Relaxed crystal structures

NaAuBi (F-43m), relaxed in r2SCAN+rVV10:
{"group": "F-43m", "cell": {"a": 6.721}, "sites": [["Na", "4a", 0, 0, 0], ["Au", "4c", 0.25, 0.25, 0.25], ["Bi", "4b", 0.5, 0.5, 0.5]]}

YPtBi (F-43m), relaxed in r2SCAN+rVV10:
{"group": "F-43m", "cell": {"a": 6.675}, "sites": [["Y", "4a", 0, 0, 0], ["Pt", "4c", 0.25, 0.25, 0.25], ["Bi", "4b", 0.5, 0.5, 0.5]]}

LiPdBi (F-43m), relaxed in r2SCAN+rVV10:
{"group": "F-43m", "cell": {"a": 6.296}, "sites": [["Li", "4a", 0, 0, 0], ["Pd", "4c", 0.25, 0.25, 0.25], ["Bi", "4b", 0.5, 0.5, 0.5]]}

ZrRuBi (F-43m), relaxed in r2SCAN+rVV10:
{"group": "F-43m", "cell": {"a": 6.404}, "sites": [["Zr", "4a", 0, 0, 0], ["Ru", "4c", 0.25, 0.25, 0.25], ["Bi", "4b", 0.5, 0.5, 0.5]]}

ScRhBi (F-43m), relaxed in r2SCAN+rVV10:
{"group": "F-43m", "cell": {"a": 6.385}, "sites": [["Sc", "4a", 0, 0, 0], ["Rh", "4c", 0.25, 0.25, 0.25], ["Bi", "4b", 0.5, 0.5, 0.5]]}

ThRuBi (F-43m), relaxed in r2SCAN+rVV10:
{"group": "F-43m", "cell": {"a": 6.755}, "sites": [["Th", "4a", 0, 0, 0], ["Ru", "4c", 0.25, 0.25, 0.25], ["Bi", "4b", 0.5, 0.5, 0.5]]}

YRhBi (F-43m), relaxed in r2SCAN+rVV10:
{"group": "F-43m", "cell": {"a": 6.603}, "sites": [["Y", "4a", 0, 0, 0], ["Rh", "4c", 0.25, 0.25, 0.25], ["Bi", "4b", 0.5, 0.5, 0.5]]}

MgRhBi (F-43m), relaxed in r2SCAN:
{"group": "F-43m", "cell": {"a": 6.356}, "sites": [["Mg", "4a", 0, 0, 0], ["Rh", "4c", 0.25, 0.25, 0.25], ["Bi", "4b", 0.5, 0.5, 0.5]]}

CaRhBi (F-43m), relaxed in r2SCAN:
{"group": "F-43m", "cell": {"a": 6.654}, "sites": [["Ca", "4a", 0, 0, 0], ["Rh", "4c", 0.25, 0.25, 0.25], ["Bi", "4b", 0.5, 0.5, 0.5]]}

PtBiH (P-6m2), relaxed in r2SCAN+rVV10:
{"group": "P-6m2", "cell": {"a": 3.239, "c": 5.134}, "sites": [["Pt", "1a", 0, 0, 0], ["H", "1c", "1/3", "2/3", 0], ["Bi", "1f", "2/3", "1/3", 0.5]]}

YIrBi (F-43m), relaxed in r2SCAN:
{"group": "F-43m", "cell": {"a": 6.659}, "sites": [["Y", "4a", 0, 0, 0], ["Ir", "4c", 0.25, 0.25, 0.25], ["Bi", "4b", 0.5, 0.5, 0.5]]}

NaPbBi (P-6m2), relaxed in r2SCAN+rVV10:
{"group": "P-6m2", "cell": {"a": 5.396, "c": 3.554}, "sites": [["Pb", "1a", 0, 0, 0], ["Na", "1d", "1/3", "2/3", 0.5], ["Bi", "1f", "2/3", "1/3", 0.5]]}

BiPdTe (P3m1), relaxed in r2SCAN+rVV10:
{"group": "P3m1", "cell": {"a": 4.142, "c": 5.149}, "sites": [["Pd", "1a", 0, 0, 0], ["Bi", "1b", "1/3", "2/3", 0.2725], ["Te", "1c", "2/3", "1/3", 0.7555]]}

BiPtSe (P3m1), relaxed in r2SCAN+rVV10:
{"group": "P3m1", "cell": {"a": 3.975, "c": 5.043}, "sites": [["Pt", "1a", 0, 0, 0], ["Bi", "1b", "1/3", "2/3", 0.2947], ["Se", "1c", "2/3", "1/3", 0.7648]]}
